Relaxed structures: Pbam Y4C5(110) on Fm-3m Cu(100)

1 cell of Y4C5(110) on 8 of Cu(100), with [001] along [001]; the film is strained by +4.8% and −2.5% in the plane and −1.0% along its normal. The learned potential PET-MAD placed the film on the substrate, for up to three pairs of terminations. DFT then relaxed up to 6 Å on each side of the interface, with the rest of the substrate held and the rest of the film rigid, and the same atoms of each slab alone.

The interface (20 C, 56 Cu and 16 Y atoms), relaxed in r2SCAN+rVV10:
92
Lattice="2.5239 2.5239 0 -10.0957 10.0957 0 0 0 35.84" pbc="T T F"
Cu 0 2.523 6.788
Cu 2.524 2.523 6.788
Cu -2.524 5.047 6.788
Cu 0 5.047 6.788
Cu -5.048 7.571 6.788
Cu -2.524 7.571 6.788
Cu -7.572 10.095 6.788
Cu -5.048 10.095 6.788
Cu 1.261 1.261 8.506
Cu -1.263 3.784 8.506
Cu 1.261 3.784 8.506
Cu -3.787 6.308 8.506
Cu -1.263 6.308 8.506
Cu -6.311 8.832 8.506
Cu -3.787 8.832 8.506
Cu -6.311 11.356 8.506
Cu 0.001 0.001 10.284
Cu -2.523 2.525 10.284
Cu 0.001 2.525 10.284
Cu -5.047 5.049 10.284
Cu -2.523 5.049 10.284
Cu -7.571 7.573 10.284
Cu -5.047 7.573 10.284
Cu -7.571 10.097 10.284
Cu -1.262 1.262 12.038
Cu 1.262 1.262 12.038
Cu -3.786 3.786 12.038
Cu -1.262 3.786 12.038
Cu -6.31 6.31 12.038
Cu -3.786 6.31 12.038
Cu -8.834 8.834 12.038
Cu -6.31 8.834 12.038
Cu -2.54 2.541 13.803
Cu -0.007 2.533 13.794
Cu -5.04 5.04 13.818
Cu -2.523 5.048 13.808
Cu -7.565 7.566 13.802
Cu -5.047 7.572 13.819
Cu -10.091 10.092 13.791
Cu -7.566 10.091 13.799
Cu -1.285 1.289 15.515
Cu -8.819 11.345 15.534
Cu -3.78 3.782 15.631
Cu -1.272 3.799 15.587
Cu -6.297 6.298 15.575
Cu -3.76 6.283 15.591
Cu -8.819 8.822 15.555
Cu -6.339 8.868 15.598
Cu -10.087 10.09 17.106
Cu 0.005 2.528 17.313
Cu -7.628 7.636 17.275
Cu -5.065 7.587 17.265
Cu -2.46 2.467 17.428
Cu -2.462 4.986 17.39
Cu -5.041 5.041 17.509
Cu -7.706 10.236 17.817
C -3.319 5.868 18.943
C -4.259 6.812 18.945
Y -0.701 0.729 19.564
Y -6.024 8.579 19.662
C -7.861 10.411 19.89
Y -1.642 4.195 20.058
Y -5.263 5.294 20.747
C -8.633 11.187 20.656
C -1.937 1.967 21.257
C -6.982 7.014 21.264
C -2.858 5.413 21.811
Y -8.765 8.796 21.771
Y 0.216 2.338 22.418
C -3.627 6.182 22.586
Y -3.193 3.223 22.944
Y -5.491 8.047 22.918
C -7.202 9.758 23.395
C -8.105 10.662 23.791
C -0.898 3.453 24.448
C -1.818 4.371 24.771
Y -8.371 8.405 25.212
Y -3.521 6.075 25.254
C -5.447 8.007 25.551
Y 0.86 1.697 25.802
Y -2.767 2.796 26.424
C -6.191 8.751 26.373
C -4.551 4.578 26.963
C -9.621 9.651 27.063
Y -6.313 6.346 27.407
C -0.388 2.95 27.531
Y -7.362 9.92 28.124
C -1.225 3.774 28.17
Y -3.014 5.564 28.507
Y -0.812 0.846 28.645
C -4.775 7.336 29.113
C -5.671 8.234 29.071

The strained slab of Pbam Y4C5(110) alone (20 C and 16 Y atoms), relaxed in r2SCAN+rVV10:
36
Lattice="2.5239 2.5239 0 -10.0957 10.0957 0 0 0 23.04" pbc="T T F"
C -3.385 5.95 6.497
C -4.281 6.846 6.462
Y -0.682 0.723 7.013
Y -6.017 8.583 7.129
C -7.792 10.357 7.449
Y -1.697 4.261 7.514
C -8.638 11.203 8.036
Y -5.253 5.294 8.219
C -1.94 1.98 8.547
C -6.986 7.027 8.659
C -2.857 5.421 9.242
Y -8.797 8.838 9.194
Y 0.194 2.37 9.822
C -3.606 6.17 10.07
Y -3.218 3.257 10.375
Y -5.519 8.085 10.359
C -7.231 9.797 10.845
C -8.154 10.72 11.141
C -0.91 3.473 11.873
C -1.83 4.391 12.197
Y -8.383 8.425 12.637
Y -3.532 6.095 12.679
C -5.459 8.027 12.977
Y 0.848 1.718 13.228
Y -2.778 2.817 13.849
C -6.202 8.772 13.798
C -4.562 4.598 14.388
C -9.632 9.672 14.488
Y -6.325 6.366 14.833
C -0.399 2.971 14.956
Y -7.374 9.94 15.549
C -1.237 3.794 15.595
Y -3.025 5.584 15.932
Y -0.823 0.866 16.07
C -4.786 7.356 16.538
C -5.682 8.254 16.496
